Relaxed structures: Pna21 CdP2(100) on Fdd2 Ag2O3(010)

2 cells of CdP2(100) on 3 of Ag2O3(010), with [011] along [103]; the film is strained by +1.3% and +0.5% in the plane and −0.8% along its normal. The learned potential PET-MAD placed the film on the substrate, for up to three pairs of terminations. DFT then relaxed up to 6 Å on each side of the interface, with the rest of the substrate held and the rest of the film rigid, and the same atoms of each slab alone.

The interface (42 Ag, 16 Cd, 63 O and 32 P atoms), relaxed in r2SCAN+rVV10:
153
Lattice="-5.4313 -5.2388 0 5.4313 -5.2388 0 0 0 53.76" pbc="T T F"
O -1.008 -7.849 6.702
O 2.613 -7.849 6.702
O 0.802 -2.61 6.702
Ag -2.392 -6.54 7.173
Ag 1.229 -6.54 7.173
Ag -0.582 -1.301 7.173
O -3.829 -5.215 7.447
O -0.208 -5.215 7.447
O 3.413 -5.215 7.447
Ag -0.824 -9.043 8.264
Ag -2.635 -3.804 8.264
Ag 0.986 -3.804 8.264
O 0.573 -7.695 8.849
O -1.238 -2.456 8.849
O 2.383 -2.456 8.849
O -2.232 -5.063 9.858
O 1.389 -5.063 9.858
O 5.01 -5.063 9.858
Ag -3.621 -6.485 10.344
Ag 0 -6.485 10.344
Ag 3.621 -6.485 10.344
O -1.263 -7.86 10.969
O 2.358 -7.86 10.969
O 0.548 -2.621 10.969
Ag -0.022 -9.259 11.553
Ag -1.832 -4.02 11.553
Ag 1.789 -4.02 11.553
O -4.035 -5.419 12.011
O -0.414 -5.419 12.011
O 3.207 -5.419 12.011
O 0.492 -8.039 13.111
O -1.319 -2.8 13.111
O 2.302 -2.8 13.111
Ag -0.901 -6.622 13.572
Ag 2.72 -6.622 13.572
Ag 0.909 -1.383 13.572
O -2.153 -5.239 14.174
O 1.468 -5.239 14.174
O 5.089 -5.239 14.174
Ag 0.909 -9.094 14.775
Ag -0.901 -3.855 14.775
Ag 2.72 -3.855 14.775
O -1.319 -7.678 15.236
O 2.302 -7.678 15.236
O 0.492 -2.439 15.236
O -4.035 -5.058 16.336
O -0.414 -5.058 16.336
O 3.207 -5.058 16.336
Ag -1.806 -6.475 16.797
Ag 1.815 -6.475 16.797
Ag 0.004 -1.236 16.797
O 0.562 -7.858 17.398
O -1.248 -2.619 17.398
O 2.373 -2.619 17.398
Ag -3.617 -4.003 18
Ag 0.004 -4.003 18
Ag 3.625 -4.003 18
O -2.224 -5.419 18.461
O 1.397 -5.419 18.461
O 5.018 -5.419 18.461
O -1.319 -8.039 19.561
O 2.302 -8.039 19.561
O 0.492 -2.8 19.561
Ag -2.712 -6.622 20.022
Ag 0.909 -6.622 20.022
Ag -0.901 -1.384 20.022
O -3.964 -5.239 20.623
O -0.343 -5.239 20.623
O 3.278 -5.239 20.623
Ag -0.901 -9.094 21.225
Ag -2.712 -3.855 21.225
Ag 0.909 -3.855 21.225
O 0.492 -7.678 21.686
O -1.319 -2.439 21.686
O 2.302 -2.439 21.686
O -2.224 -5.058 22.785
O 1.397 -5.058 22.785
O 5.018 -5.058 22.785
Ag -3.647 -6.467 23.243
Ag 3.639 -6.462 23.232
Ag -0.039 -6.452 23.26
O 0.544 -2.641 23.892
O 2.346 -7.862 23.951
O -1.318 -7.847 24.072
Ag 0.037 -9.276 24.488
Ag -1.759 -4.054 24.501
Ag 1.826 -4.031 24.466
O -4.094 -5.473 24.963
O 3.198 -5.483 25.006
O -0.475 -5.512 25.104
Ag 1.969 -6.983 25.736
Ag -1.829 -6.978 25.867
Ag 0.06 -1.634 26.126
O 0.551 -8.353 26.231
O 2.179 -3.109 26.234
O -1.306 -3.293 26.322
Ag 0.177 -4.694 27.083
Ag 3.875 -4.592 27.152
Ag -3.448 -4.389 27.184
O 1.911 -5.96 27.404
O -2.184 -6.014 27.572
O -1.299 -8.488 29.074
O -4.774 -4.91 29.156
O 0.698 -4.483 29.196
O -1.41 -2.965 29.318
Cd -3.015 -6.716 29.401
Cd 2.215 -6.516 29.443
P -0.315 -9.282 29.936
P -0.369 -3.794 30.04
P -1.64 -5.236 31.124
P 3.721 -5.223 31.142
P 0.868 -7.862 31.151
P 0.878 -2.487 31.256
P -0.586 -6.728 32.325
P -0.66 -1.443 32.381
Cd -2.524 -3.35 32.621
Cd 2.934 -3.292 32.65
Cd 0.207 -5.85 34.6
Cd 0.207 -0.612 34.6
P -3.367 -4.052 34.917
P 2.065 -4.052 34.917
P -1.83 -5.074 36.042
P 3.601 -5.074 36.042
P 1.161 -7.689 36.149
P 1.161 -2.45 36.149
P -2.715 -6.691 37.272
P 2.717 -6.691 37.272
Cd -0.858 -8.476 37.597
Cd -0.858 -3.238 37.597
Cd -3.577 -5.864 39.515
Cd 1.854 -5.864 39.515
P 0 -9.313 39.838
P 0 -4.074 39.838
P -1.557 -5.076 40.96
P 3.874 -5.076 40.96
P 0.886 -7.698 41.069
P 0.887 -2.459 41.069
P -0.647 -6.675 42.194
P -0.647 -1.436 42.194
Cd -2.504 -3.239 42.507
Cd 2.927 -3.239 42.507
Cd 0.234 -5.838 44.413
Cd 0.235 -0.599 44.413
P -3.37 -4.053 44.739
P 2.061 -4.053 44.739
P -1.84 -5.13 45.839
P 3.592 -5.13 45.839
P 1.249 -7.641 45.986
P 1.249 -2.402 45.986
Cd -0.98 -8.257 46.969
Cd -0.979 -3.018 46.969
P -2.83 -6.526 47.27
P 2.602 -6.526 47.27

The strained slab of Pna21 CdP2(100) alone (16 Cd and 32 P atoms), relaxed in r2SCAN+rVV10:
48
Lattice="-5.4313 -5.2388 0 5.4313 -5.2388 0 0 0 30.72" pbc="T T F"
P -0.053 -9.237 6.606
P -0.053 -3.999 6.608
Cd -3.621 -5.715 6.911
Cd 1.811 -5.715 6.912
P -1.393 -5.119 7.913
P 4.039 -5.119 7.913
P 0.968 -7.849 8.032
P 0.968 -2.609 8.032
P -0.538 -6.755 9.163
P -0.538 -1.517 9.163
Cd -2.383 -3.309 9.482
Cd 3.049 -3.309 9.482
Cd 0.312 -5.937 11.405
Cd 0.312 -0.698 11.405
P -3.262 -4.138 11.722
P 2.169 -4.138 11.722
P -1.726 -5.16 12.847
P 3.706 -5.16 12.847
P 1.266 -7.776 12.954
P 1.266 -2.537 12.954
P -2.61 -6.777 14.077
P 2.821 -6.777 14.077
Cd -0.754 -8.563 14.402
Cd -0.754 -3.324 14.402
Cd -3.472 -5.95 16.32
Cd 1.959 -5.95 16.32
P 0.105 -9.399 16.643
P 0.105 -4.16 16.643
P -1.453 -5.162 17.765
P 3.979 -5.162 17.765
P 0.991 -7.785 17.874
P 0.991 -2.546 17.874
P -0.542 -6.761 18.999
P -0.542 -1.522 18.999
Cd -2.399 -3.326 19.312
Cd 3.032 -3.326 19.312
Cd 0.339 -5.924 21.218
Cd 0.339 -0.685 21.218
P -3.265 -4.139 21.544
P 2.166 -4.139 21.544
P -1.735 -5.216 22.644
P 3.697 -5.216 22.644
P 1.353 -7.728 22.792
P 1.353 -2.489 22.792
Cd -0.875 -8.343 23.774
Cd -0.875 -3.104 23.774
P -2.725 -6.612 24.075
P 2.707 -6.612 24.075
